Relaxed point defects in SrSbMgI (P3m1)

Each is one defect in a periodic cell, named by the atoms that it adds and removes. Nearby atoms may have rearranged, and its site needn't be the most stable one. Unless it was free, the lattice is the bulk crystal's, which may come from another functional.

Rb in place of one Sr atom (I24Mg24RbSb24Sr23, charge -1), relaxed in r2SCAN:
96
Lattice="0 0 15.5538 14.0399 8.106 0 0 16.2119 0" pbc="T T T"
Sr 2.333 4.056 0.03
Sr 0.003 8.125 0.013
Sr 4.683 8.108 0.02
Sr 9.369 8.098 0.03
Sr 2.35 12.17 0.031
Sr 7.038 12.154 0.011
Sr 11.718 12.165 0.033
Sr 4.681 16.2 0.035
Sr 9.363 16.213 0.025
Sr 7.01 20.258 0.012
Sr 11.693 20.276 0.035
Sb 7.009 6.747 1.938
Sb 2.339 6.771 1.939
Sb 0.001 10.821 1.948
Sb 4.696 10.803 1.939
Sb 9.372 10.806 1.946
Sb 7.034 14.849 1.943
Sb 11.706 14.881 1.943
Sb 4.674 18.909 1.947
Sb 9.344 18.91 1.943
Sb 0.004 2.747 1.954
Sb 11.664 6.737 1.955
Sb 2.379 14.84 1.958
Mg 2.293 1.322 2.763
Mg 0.003 5.408 2.814
Mg 4.669 5.402 2.799
Mg 9.357 5.406 2.813
Mg 7.031 9.45 2.799
Mg 11.752 9.432 2.762
Mg 2.344 9.47 2.799
Mg 4.682 13.506 2.814
Mg 9.377 13.507 2.801
Mg 7.01 17.552 2.802
Mg 11.696 17.58 2.802
Mg 14.038 21.675 2.763
I 2.345 1.354 5.734
I 0 5.412 5.747
I 4.684 5.414 5.729
I 9.351 5.402 5.746
I 2.342 9.451 5.729
I 7.009 9.458 5.729
I 11.695 9.463 5.733
I 4.685 13.507 5.747
I 9.358 13.525 5.732
I 7.028 17.555 5.732
I 11.686 17.559 5.732
I 14.036 21.612 5.734
Sr 0.002 0.004 7.773
Sr 2.343 4.054 7.773
Sr 7.036 4.061 7.773
Sr 0 8.093 7.773
Sr 4.682 8.11 7.786
Sr 9.363 8.109 7.772
Sr 2.34 12.163 7.773
Sr 7.009 12.171 7.774
Sr 11.704 12.163 7.774
Sr 4.681 16.212 7.775
Sr 9.362 16.215 7.793
Sr 11.699 20.269 7.774
Sb 0.002 2.703 9.704
Sb 4.701 2.715 9.654
Sb 2.343 6.751 9.703
Sb 7.024 6.762 9.702
Sb 11.701 6.76 9.702
Sb -0.001 10.787 9.652
Sb 4.674 10.811 9.704
Sb 9.34 10.822 9.653
Sb 2.337 14.863 9.703
Sb 7.016 14.866 9.709
Sb 11.699 14.858 9.708
Sb 9.365 18.918 9.709
Mg 2.364 1.365 10.564
Mg 0.002 5.4 10.587
Mg 4.686 5.402 10.583
Mg 9.364 5.411 10.586
Mg 2.333 9.455 10.583
Mg 7.019 9.466 10.583
Mg 11.676 9.474 10.564
Mg 4.672 13.513 10.587
Mg 9.354 13.507 10.586
Mg 7.018 17.571 10.587
Mg 11.706 17.562 10.587
Mg 14.037 21.59 10.564
I 11.388 9.644 13.395
I 2.658 17.742 13.396
I 14.038 21.252 13.396
I 0.006 5.415 13.509
I 4.695 5.435 13.505
I 9.351 5.403 13.507
I 2.36 9.43 13.505
I 6.99 9.454 13.505
I 4.685 13.502 13.508
I 9.351 13.543 13.509
I 11.676 17.537 13.509
I 7.054 17.556 13.509
Rb 0.001 0.003 15.141

Rb in place of one Sr atom (I24Mg24RbSb24Sr23, atomic moments summing to 0.5 μB), relaxed in r2SCAN:
96
Lattice="0 0 15.5538 14.0399 8.106 0 0 16.2119 0" pbc="T T T"
Sr 2.329 4.052 0.003
Sr 4.674 16.199 0.006
Sr 11.679 20.266 0.001
Sb 7.007 6.747 1.932
Sb 11.66 6.732 1.943
Sb 2.339 6.771 1.931
Sb 4.686 10.807 1.938
Sb 9.367 10.798 1.939
Sb 14.036 10.843 1.945
Sb 2.367 14.835 1.948
Sb 7.032 14.844 1.937
Sb 11.705 14.865 1.939
Sb 4.673 18.907 1.942
Sb 9.342 18.903 1.936
Sb 14.033 18.921 1.941
Mg 0.025 5.416 2.834
Mg 4.678 5.401 2.813
Mg 7.039 9.45 2.817
Mg 11.757 9.429 2.783
Mg 2.346 9.47 2.819
Mg 4.706 13.511 2.839
Mg 9.384 13.502 2.821
Mg 0.004 13.56 2.787
Mg 2.316 17.543 2.798
Mg 7.017 17.553 2.817
Mg 11.704 17.576 2.818
Mg 9.366 21.615 2.829
I 4.67 5.4 5.722
I 9.344 5.395 5.74
I 2.336 9.449 5.725
I 7.009 9.448 5.723
I 11.694 9.449 5.726
I 4.676 13.504 5.743
I 9.353 13.509 5.726
I 14.035 13.511 5.741
I 2.327 17.553 5.735
I 7.014 17.551 5.726
I 11.684 17.557 5.727
I 14.029 21.611 5.729
Sr 2.333 4.046 7.775
Sr 4.675 8.101 7.782
Sr 9.357 8.099 7.774
Sr 14.03 8.1 7.785
Sr 2.331 12.156 7.777
Sr 7.002 12.162 7.773
Sr 11.697 12.151 7.775
Sr 4.672 16.205 7.778
Sr 9.353 16.208 7.788
Sr 14.033 16.194 7.772
Sr 7.029 20.267 7.772
Sr 11.69 20.264 7.777
Sb 4.693 2.708 9.651
Sb 2.335 6.745 9.7
Sb 7.014 6.754 9.703
Sb 11.693 6.751 9.708
Sb 4.668 10.804 9.702
Sb 9.334 10.813 9.652
Sb 14.035 10.802 9.706
Sb 2.332 14.856 9.706
Sb 7.009 14.859 9.706
Sb 11.692 14.851 9.704
Sb 9.357 18.909 9.709
Sb 14.031 18.886 9.654
Mg 4.678 5.395 10.57
Mg 9.354 5.402 10.575
Mg 2.329 9.449 10.568
Mg 7.014 9.458 10.57
Mg 11.672 9.467 10.554
Mg 4.67 13.505 10.576
Mg 9.349 13.501 10.571
Mg 14.036 13.502 10.575
Mg 2.358 17.571 10.556
Mg 7.011 17.563 10.574
Mg 11.699 17.554 10.574
Mg 14.033 21.583 10.556
I 11.372 9.639 13.386
I 2.661 17.743 13.389
I 14.029 21.24 13.388
I 0 5.41 13.501
I 4.687 5.426 13.498
I 9.333 5.396 13.498
I 2.355 9.426 13.496
I 6.982 9.455 13.497
I 4.682 13.498 13.502
I 9.341 13.54 13.498
I 11.675 17.53 13.501
I 7.047 17.552 13.502
Rb 14.037 8.103 15.11
Sr 7 4.04 15.542
Sr 4.678 8.103 15.545
Sr 7.028 12.148 15.537
Sr 2.334 12.159 15.55
Sr 11.702 12.157 15.549
Sr 9.356 16.209 15.55
Sr 14.034 16.223 15.539
Sr 9.354 8.09 15.551
